Relaxed structures from a DFT study of randomly placed Si vacancies in Pd2Si (P-62m); 3.2 per 100 lattice sites, or 10% of the Si sites

They can include metastable forms, forms that only their symmetry keeps from distorting, and reference structures, such as a clean host or a free molecule. Many lattices were held, and may come from another functional. Learned potentials proposed many of the starting structures, and made any amorphous part.

A periodic cell (126 Pd and 57 Si atoms), relaxed in PBEsol with the lattice free:
183
Lattice="0.0027 -11.0586 6.9455 -9.5925 5.5294 6.9417 -9.5977 -5.5285 -10.4204" pbc="T T T"
Si -9.628 -5.531 -8.696
Pd -8.8 -7.016 -6.994
Pd -11.324 -5.449 -7.003
Pd -8.771 -3.998 -7.012
Si -12.832 -3.641 -6.987
Si -9.634 -9.293 -6.445
Pd -10.203 -11.384 -5.347
Pd -7.543 -8.773 -5.313
Pd -10.97 -7.588 -5.318
Pd -13.5 -5.539 -5.268
Si -9.591 -5.498 -5.246
Pd -7.098 -5.481 -5.222
Pd -10.802 -3.277 -5.221
Pd -14.059 -2.151 -5.248
Pd -11.812 -9.703 -3.771
Pd -8.084 -10.868 -3.65
Si -12.776 -7.491 -3.629
Si -6.464 -7.404 -3.571
Pd -8.88 -7.126 -3.565
Si -9.553 -12.832 -3.518
Pd -15.132 -6.969 -3.483
Pd -11.309 -5.527 -3.533
Pd -15.18 -4.091 -3.533
Si -12.824 -3.714 -3.518
Si -16.011 -1.861 -3.49
Si -3.246 -1.852 -3.469
Pd -4.905 -5.572 -3.436
Pd -8.764 -4.135 -3.421
Si -6.408 -3.702 -3.39
Pd -11.988 -1.493 -3.427
Si -9.581 -1.861 -3.334
Si -12.625 -10.934 -1.861
Pd -11.122 -7.775 -1.857
Pd -10.886 -14.375 -1.831
Pd -7.705 -13.109 -1.804
Pd -10.141 -11.179 -1.822
Si -6.486 -10.966 -1.847
Pd -13.916 -8.812 -1.751
Pd -7.484 -8.734 -1.796
Si -9.622 -5.767 -1.77
Pd -13.468 -5.525 -1.751
Pd -17.23 -3.403 -1.754
Pd -16.685 -0.019 -1.75
Si -12.835 0.03 -1.753
Pd -7.107 -5.748 -1.74
Si -15.972 -5.561 -1.69
Pd -10.909 -3.425 -1.745
Pd -4.417 -3.397 -1.743
Pd -7.659 -2.254 -1.727
Pd -14.141 -2.185 -1.748
Pd -10.312 0.063 -1.735
Si -6.436 -14.697 -0.052
Pd -11.932 -12.498 -0.074
Pd -14.407 -11.012 -0.083
Pd -8.745 -4.173 -0.081
Si -6.378 -3.721 -0.075
Si -16.01 -1.874 -0.062
Si -9.583 -1.869 -0.106
Pd -11.967 -1.47 -0.052
Pd -5.56 -1.469 -0.088
Pd -8.064 -0.012 -0.145
Si -9.538 -12.768 -0.019
Pd -5.629 -12.452 -0.014
Pd -8.1 -10.84 0.031
Pd -11.72 -9.659 0.024
Pd -5.517 -9.617 0.015
Si -12.748 -7.459 0.04
Si -6.473 -7.426 0.036
Pd -8.892 -7.237 0.012
Pd -11.265 -5.597 -0.046
Pd -4.87 -5.593 -0.025
Pd -15.109 -4.123 0.049
Pd -2.334 -4.1 -0.007
Si -12.786 -3.723 0.002
Si -3.206 -1.864 -0.023
Pd -14.527 0.028 -0.045
Pd -1.662 -0.033 -0.03
Si -15.944 -9.172 0.107
Pd -17.573 -5.537 0.085
Pd -15.088 -6.941 0.158
Pd -7.684 -2.198 1.628
Pd -10.261 0.019 1.642
Si -6.386 0.041 1.571
Pd -3.892 0.121 1.629
Pd -16.645 -11.113 1.688
Si -12.721 -11.069 1.712
Pd -13.964 -8.899 1.728
Pd -17.335 -7.714 1.721
Si -9.587 -5.591 1.685
Pd -7.07 -5.583 1.687
Pd -13.369 -5.509 1.737
Pd -4.41 -3.366 1.719
Pd -10.82 -3.348 1.661
Pd -14.076 -2.136 1.687
Si -12.837 0.015 1.691
Pd -14.174 2.181 1.738
Pd -7.693 -13.21 1.764
Pd -10.208 -11.232 1.838
Pd -3.899 -11.08 1.803
Si -6.415 -11.026 1.837
Pd -10.956 -7.679 1.814
Pd -4.5 -7.73 1.776
Si -3.166 -5.509 1.8
Pd -1.375 -2.219 1.786
Pd -7.485 -8.792 1.886
Si -9.562 -9.221 3.331
Pd -15.209 -6.906 3.312
Pd -15.14 -4.093 3.316
Pd -5.548 -1.411 3.345
Si -9.593 1.836 3.337
Pd -14.501 -11.043 3.444
Si -15.983 -9.15 3.377
Pd -8.758 -4.059 3.404
Si -12.801 -3.679 3.375
Si -6.383 -3.683 3.35
Si -3.217 -1.865 3.449
Pd -11.916 -1.446 3.389
Pd -8.065 -0.013 3.371
Pd -11.978 1.464 3.401
Pd -18.318 -9.605 3.464
Pd -11.937 -9.596 3.473
Si -12.839 -7.33 3.466
Pd -2.381 -6.992 3.455
Pd -8.75 -6.939 3.492
Pd -11.25 -5.492 3.503
Pd -4.894 -5.532 3.497
Pd -5.595 1.477 3.464
Pd -5.597 -12.512 3.567
Pd -8.044 -11.067 3.609
Si -3.22 -9.234 3.606
Si -9.576 -1.837 3.569
Pd -5.547 -9.669 3.696
Si -6.371 -7.392 3.665
Pd -2.444 -4.136 3.704
Pd -14.117 -8.815 5.143
Pd -13.523 -5.533 5.144
Pd -7.558 -2.261 5.113
Pd -10.223 0.103 5.118
Pd -3.809 -11.18 5.221
Pd -1.221 -8.86 5.19
Pd -7.806 -8.846 5.193
Pd -10.864 -7.688 5.212
Pd -4.414 -7.631 5.202
Si -9.583 -5.42 5.247
Pd -7.087 -5.388 5.235
Pd -10.944 -3.305 5.178
Pd -4.625 -3.334 5.173
Pd -13.927 -2.266 5.188
Si -12.708 -0.078 5.218
Si -6.477 -0.047 5.194
Pd -7.769 2.107 5.21
Pd -10.76 3.253 5.173
Pd -5.582 -9.616 6.711
Si -3.207 -9.208 6.801
Si -6.336 -7.33 6.809
Pd -12.015 -9.546 6.934
Si -9.601 -9.206 6.919
Si -12.86 -7.316 6.926
Pd -2.362 -6.962 6.861
Pd -8.727 -6.932 6.94
Pd -11.329 -5.488 6.917
Pd -4.814 -5.461 6.91
Si -6.438 -3.658 6.944
Pd -8.856 -3.873 6.983
Si -12.756 -3.578 6.971
Pd -11.736 -1.388 7.049
Pd -8.141 -0.2 6.987
Si -9.551 1.739 6.961
Pd -8.763 4.024 6.977
Pd -7.598 -8.862 8.57
Pd -10.862 -7.682 8.638
Pd -4.464 -7.702 8.596
Si -9.599 -5.468 8.638
Pd -7.034 -5.44 8.624
Pd -11.012 -3.427 8.765
Pd -7.452 -2.268 8.777
Pd -10.207 0.319 8.88
Si -9.571 -1.807 10.07
Si -6.346 -7.33 10.318
Pd -8.701 -6.998 10.33
Pd -11.256 -5.585 10.449
Pd -8.743 -4.064 10.397
Si -9.546 -5.569 12.135

A periodic cell (126 Pd and 57 Si atoms), relaxed in PBEsol with the lattice free:
183
Lattice="-9.516 5.499 -7.0839 -6.3241 -10.9714 -3.548 -6.3417 0.0153 14.177" pbc="T T T"
Pd -13.371 -5.63 -8.813
Si -15.861 -5.525 -8.849
Pd -13.924 -2.158 -8.828
Si -12.644 -3.618 -7.302
Pd -11.19 -5.559 -7.176
Si -12.814 -7.337 -7.084
Pd -14.971 -4.076 -7.051
Pd -11.898 1.424 -7.149
Pd -11.622 -1.375 -6.999
Pd -10.847 3.335 -5.46
Si -15.904 -5.552 -5.359
Pd -11.14 -3.525 -5.373
Si -9.597 -1.71 -5.429
Pd -7.609 2.138 -5.354
Pd -10.739 -7.669 -5.341
Pd -13.334 -5.628 -5.338
Si -9.52 -5.441 -5.345
Pd -13.817 -2.12 -5.27
Si -12.585 0.129 -5.211
Pd -10.162 0.575 -5.087
Si -9.5 -9.092 -3.656
Pd -8.582 -6.864 -3.579
Pd -15.042 -4.036 -3.623
Pd -8.845 -3.803 -3.595
Si -6.329 -3.703 -3.607
Si -12.69 -3.644 -3.565
Si -15.802 -1.813 -3.561
Pd -11.489 -1.443 -3.569
Pd -5.425 -1.393 -3.564
Pd -8.092 -0.295 -3.56
Pd -5.595 1.46 -3.556
Si -6.266 -7.395 -3.503
Pd -15.004 -6.902 -3.503
Pd -11.144 -5.582 -3.547
Pd -14.33 0.035 -3.532
Pd -12.099 1.866 -3.539
Pd -8.866 3.886 -3.545
Pd -17.488 -5.425 -3.449
Si -12.705 -7.315 -3.252
Pd -10.148 0.605 -2.037
Pd -13.745 -2.145 -1.872
Si -12.554 0.123 -1.883
Pd -7.506 -8.825 -1.789
Pd -10.578 -7.764 -1.842
Si -9.497 -5.463 -1.766
Pd -19.711 -5.44 -1.817
Pd -7 -5.363 -1.794
Pd -13.307 -5.313 -1.83
Pd -10.987 -3.522 -1.755
Pd -4.396 -3.345 -1.829
Pd -7.28 -2.402 -1.795
Si -9.528 -1.671 -1.81
Si -6.425 -0.011 -1.8
Pd -3.873 0.091 -1.758
Pd -7.636 2.153 -1.755
Si -15.79 -5.466 -1.716
Pd -17.049 -3.189 -1.733
Pd -14.092 2.153 -1.664
Pd -10.85 3.361 -1.643
Si -9.506 -9.207 -0.089
Pd -8.592 -6.892 -0.068
Pd -14.965 -3.982 -0.068
Pd -11.518 -1.371 -0.132
Pd -8.203 -0.272 -0.121
Pd -1.652 0.031 -0.072
Si -9.499 1.805 -0.052
Si -12.693 3.712 -0.059
Si -6.278 -7.348 0.027
Pd -14.746 -6.906 0.039
Pd -11.253 -5.726 0.046
Pd -4.77 -5.529 -0.006
Pd -17.521 -5.377 -0.01
Pd -8.797 -3.893 0.016
Si -6.357 -3.694 0.043
Si -12.581 -3.592 0.005
Si -15.857 -1.79 -0.004
Si -3.168 -1.818 0.029
Pd -5.483 -1.397 -0.017
Pd -14.241 -0.07 -0.037
Pd -11.859 1.469 0.043
Pd -5.606 1.465 -0.028
Si -19.033 -3.556 0.596
Pd -7.601 -8.836 1.711
Si -12.636 -7.311 1.738
Pd -19.66 -5.684 1.704
Si -9.52 -5.488 1.746
Pd -6.985 -5.441 1.729
Pd -4.559 -3.332 1.701
Pd -16.902 -3.228 1.75
Pd -13.775 -2.2 1.727
Pd -3.836 0.181 1.677
Pd -7.778 2.004 1.688
Pd -13.943 2.152 1.742
Pd -10.374 -7.861 1.752
Si -15.799 -5.459 1.776
Pd -13.315 -5.098 1.797
Pd -10.881 -3.422 1.85
Pd -7.41 -2.24 1.827
Pd -16.417 -0.036 1.762
Si -12.601 -0.045 1.754
Si -6.325 -0.005 1.776
Pd -10.142 0.152 1.849
Pd -10.7 3.337 1.858
Si -9.48 -1.859 3.348
Pd -18.359 -1.518 3.318
Si -15.887 1.795 3.421
Si -12.678 3.71 3.445
Pd -11.994 -9.235 3.545
Pd -14.74 -6.902 3.492
Pd -17.551 -5.373 3.501
Pd -8.639 -4.062 3.528
Pd -14.329 -0.067 3.504
Pd -7.949 -0.088 3.536
Pd -1.769 -0.141 3.505
Si -9.521 1.87 3.514
Pd -15.046 4.029 3.476
Pd -8.599 -6.883 3.556
Pd -11.246 -5.754 3.574
Pd -15.04 -3.976 3.585
Si -6.251 -3.546 3.584
Si -15.999 -1.793 3.637
Pd -11.782 -1.415 3.576
Pd -5.251 -1.33 3.58
Pd -11.916 1.49 3.6
Pd -5.631 1.638 3.564
Si -9.532 -9.114 3.692
Si -12.61 -3.686 3.67
Pd -17.023 -7.643 5.232
Pd -17.216 -3.257 5.241
Si -18.97 -0.065 5.205
Pd -16.541 0.12 5.186
Si -15.864 -5.433 5.264
Pd -10.674 -3.331 5.283
Pd -13.852 -2.213 5.299
Pd -7.523 -2.217 5.325
Si -12.776 0.001 5.341
Si -6.293 0.039 5.323
Pd -10.151 0.073 5.294
Pd -7.915 1.976 5.303
Pd -14.121 2.079 5.33
Pd -10.704 3.388 5.304
Pd -14.102 -8.858 5.395
Si -9.469 -5.514 5.376
Pd -6.983 -5.472 5.378
Pd -13.389 -5.31 5.395
Pd -3.819 0.187 5.442
Pd -10.507 -7.78 5.474
Si -12.651 -7.296 6.787
Si -12.715 -3.626 7.011
Pd -11.802 -1.377 7.028
Pd -11.908 1.495 7.021
Pd -11.829 -9.556 7.075
Pd -14.994 -6.86 7.083
Pd -11.165 -5.444 7.053
Pd -15.214 -3.816 7.116
Si -9.503 -1.866 7.123
Pd -5.519 -1.398 7.112
Pd -8.02 -0.032 7.094
Si -15.876 1.816 7.094
Si -9.53 1.891 7.115
Si -12.674 3.73 7.115
Pd -15.032 4.049 7.068
Pd -8.678 -4.076 7.213
Si -6.332 -3.702 7.168
Pd -14.546 -0.182 7.156
Pd -8.7 -6.857 7.313
Pd -13.878 -8.752 8.835
Pd -11.105 -7.54 8.753
Pd -13.364 -5.331 8.816
Pd -10.865 -3.316 8.818
Pd -13.657 -2.308 8.818
Si -12.727 0.018 8.833
Pd -10.198 0.144 8.844
Si -6.371 0.083 8.833
Pd -7.615 -2.128 8.857
Pd -8.736 -4.148 10.404
Pd -11.687 -9.58 10.62
Pd -11.177 -5.51 10.587
Si -9.49 -1.918 10.569
Pd -8.051 -0.034 10.687
Si -9.559 1.86 10.689
Pd -7.586 -2.248 12.343
Si -6.31 -0.016 12.387

A periodic cell (126 Pd and 57 Si atoms), relaxed in PBEsol with the lattice free:
183
Lattice="-9.623 5.5421 3.4563 -0.0105 11.0743 -10.3827 -9.617 -5.5249 -10.3795" pbc="T T T"
Si -9.678 5.502 -19.016
Pd -8.774 4.052 -17.351
Pd -11.393 5.339 -17.291
Pd -8.773 7.016 -17.336
Si -12.83 7.286 -17.337
Si -16.041 9.228 -17.348
Si -9.638 5.508 -15.63
Pd -7.126 5.54 -15.588
Pd -13.543 5.699 -15.556
Pd -17.335 7.676 -15.593
Pd -10.902 7.716 -15.639
Pd -14.167 8.887 -15.57
Pd -16.712 11.092 -15.605
Pd -10.685 3.213 -15.508
Pd -7.644 8.881 -15.524
Si -12.812 3.672 -14.283
Pd -12.087 1.424 -13.98
Pd -15.145 4.095 -13.86
Pd -11.319 5.552 -13.938
Pd -8.806 6.973 -13.86
Pd -8.773 4.082 -13.794
Pd -15.247 7.001 -13.804
Si -12.864 7.37 -13.814
Si -6.439 7.408 -13.791
Si -16.063 9.229 -13.832
Si -9.625 9.232 -13.799
Si -3.23 9.248 -13.765
Pd -12.002 9.584 -13.826
Pd -14.548 11.091 -13.812
Si -9.663 1.82 -13.55
Pd -5.618 9.643 -13.632
Pd -10.303 -0.258 -12.274
Pd -11.13 3.402 -12.279
Si -12.756 0.023 -12.166
Pd -7.542 2.272 -12.16
Pd -14.035 2.213 -12.076
Si -16.049 5.496 -12.122
Pd -13.463 5.503 -12.141
Si -9.666 5.497 -12.094
Pd -7.116 5.524 -12.061
Pd -4.527 7.628 -12.094
Pd -17.385 7.69 -12.118
Pd -10.902 7.677 -12.103
Pd -7.797 8.841 -12.087
Pd -14.108 8.907 -12.118
Si -12.832 11.131 -12.113
Pd -10.34 11.144 -12.124
Pd -14.09 13.339 -12.08
Pd -5.577 9.672 -10.592
Pd -8.104 11.077 -10.464
Si -9.613 12.965 -10.45
Pd -8.824 -4.052 -10.386
Si -9.588 -1.765 -10.394
Pd -14.46 0.028 -10.352
Pd -8.189 0.181 -10.42
Pd -11.726 1.415 -10.434
Si -12.756 3.595 -10.387
Si -6.543 3.695 -10.362
Pd -8.945 3.917 -10.412
Pd -11.332 5.492 -10.359
Pd -15.168 6.971 -10.446
Si -12.824 7.358 -10.412
Si -6.412 7.388 -10.437
Si -16.047 9.212 -10.447
Si -9.609 9.228 -10.372
Pd -11.979 9.605 -10.415
Pd -1.657 11.033 -10.411
Pd -14.563 11.071 -10.407
Pd -11.93 -1.45 -10.339
Pd -5.581 1.529 -10.3
Si -16.008 1.881 -10.283
Pd -15.099 4.109 -10.29
Pd -4.91 5.445 -10.323
Pd -17.679 5.534 -10.346
Pd -8.802 6.955 -10.318
Si -3.247 9.237 -10.35
Pd -12.001 12.538 -10.33
Si -6.368 11.084 -8.796
Pd -3.885 11.194 -8.787
Pd -7.647 13.296 -8.766
Pd -14.12 -2.229 -8.739
Pd -7.771 -2.084 -8.677
Pd -16.734 0.051 -8.71
Si -12.728 0.07 -8.669
Si -6.501 0.057 -8.65
Pd -4.54 7.712 -8.749
Pd -1.2 8.741 -8.701
Pd -14.067 8.847 -8.672
Pd -7.579 8.874 -8.716
Si -12.865 11.02 -8.657
Pd -10.284 11.029 -8.677
Pd -10.823 14.433 -8.715
Pd -10.945 -3.422 -8.608
Pd -13.932 2.239 -8.629
Pd -7.653 2.272 -8.559
Pd -17.287 3.374 -8.614
Pd -7.12 5.449 -8.637
Si -9.65 5.454 -8.633
Si -16.021 5.598 -8.597
Pd -13.474 5.655 -8.558
Pd -10.953 7.703 -8.64
Pd -10.236 -0.064 -8.544
Pd -4.324 3.333 -8.53
Pd -11.022 3.384 -8.536
Si -3.148 5.593 -8.536
Pd -14.523 -0.001 -7.007
Si -16.064 1.858 -6.954
Si -9.614 1.874 -6.96
Pd -8.779 7.019 -6.963
Si -6.365 7.426 -7.004
Pd -5.432 9.676 -6.995
Pd -8.083 11.049 -6.993
Pd -12.01 12.544 -6.99
Pd -5.608 12.521 -6.971
Si -9.609 12.909 -7.018
Pd -8.761 15.163 -6.961
Si -6.421 -3.666 -6.915
Si -9.632 -1.828 -6.881
Pd -12.049 -1.499 -6.945
Pd -5.598 -1.437 -6.945
Pd -5.539 1.443 -6.867
Si -6.404 3.708 -6.904
Pd -15.186 4.098 -6.897
Pd -4.886 5.552 -6.887
Si -12.819 7.424 -6.851
Pd -11.968 9.652 -6.894
Pd -8.074 0.059 -6.806
Pd -11.955 1.457 -6.808
Si -3.157 1.993 -6.78
Si -12.808 3.725 -6.787
Pd -8.785 4.109 -6.827
Pd -11.27 5.593 -6.798
Pd -2.504 7.13 -6.809
Si -9.619 9.237 -6.825
Pd -2.33 4.282 -6.671
Pd -7.586 8.8 -5.256
Si -12.878 -0.059 -5.193
Pd -10.292 -0.086 -5.159
Pd -14.192 2.148 -5.209
Pd -13.516 5.576 -5.174
Pd -7.104 5.613 -5.151
Pd -4.695 7.676 -5.19
Si -6.436 11.027 -5.22
Pd -10.302 11.197 -5.229
Pd -3.931 -0.099 -5.118
Pd -10.81 3.389 -5.098
Pd -4.689 3.385 -5.142
Pd -0.577 5.798 -5.122
Pd -10.927 7.829 -5.087
Si -6.387 0.009 -5.045
Pd -7.633 2.28 -5.045
Si -9.59 5.655 -5.037
Pd -2.443 4.134 -3.722
Si -3.21 1.843 -3.576
Pd -12.015 1.465 -3.534
Si -12.835 3.731 -3.489
Pd -4.897 5.544 -3.469
Si -6.467 7.392 -3.452
Pd -8.14 10.93 -3.489
Si -9.682 12.852 -3.505
Pd -8.105 0.002 -3.384
Si -9.61 1.91 -3.42
Pd -11.343 5.59 -3.383
Pd -5.559 1.438 -3.284
Si -6.428 3.714 -3.265
Pd -8.792 4.228 -3.262
Pd -8.84 7.118 -3.331
Pd -3.74 0.019 -1.776
Pd -7.759 2.172 -1.761
Pd -1.345 2.216 -1.822
Pd -10.986 3.315 -1.759
Pd -4.325 3.386 -1.754
Pd -7.011 5.712 -1.693
Pd -10.928 7.711 -1.74
Pd -7.481 8.818 -1.662
Si -9.655 9.272 -0.414
Pd -5.593 1.445 -0.237
Si -6.406 3.702 -0.163
Pd -8.767 4.159 -0.168
Pd -11.249 5.531 -0.152
Si -3.204 1.839 -0.068
Pd -8.806 7.057 -0.06
Si -9.627 5.567 1.615
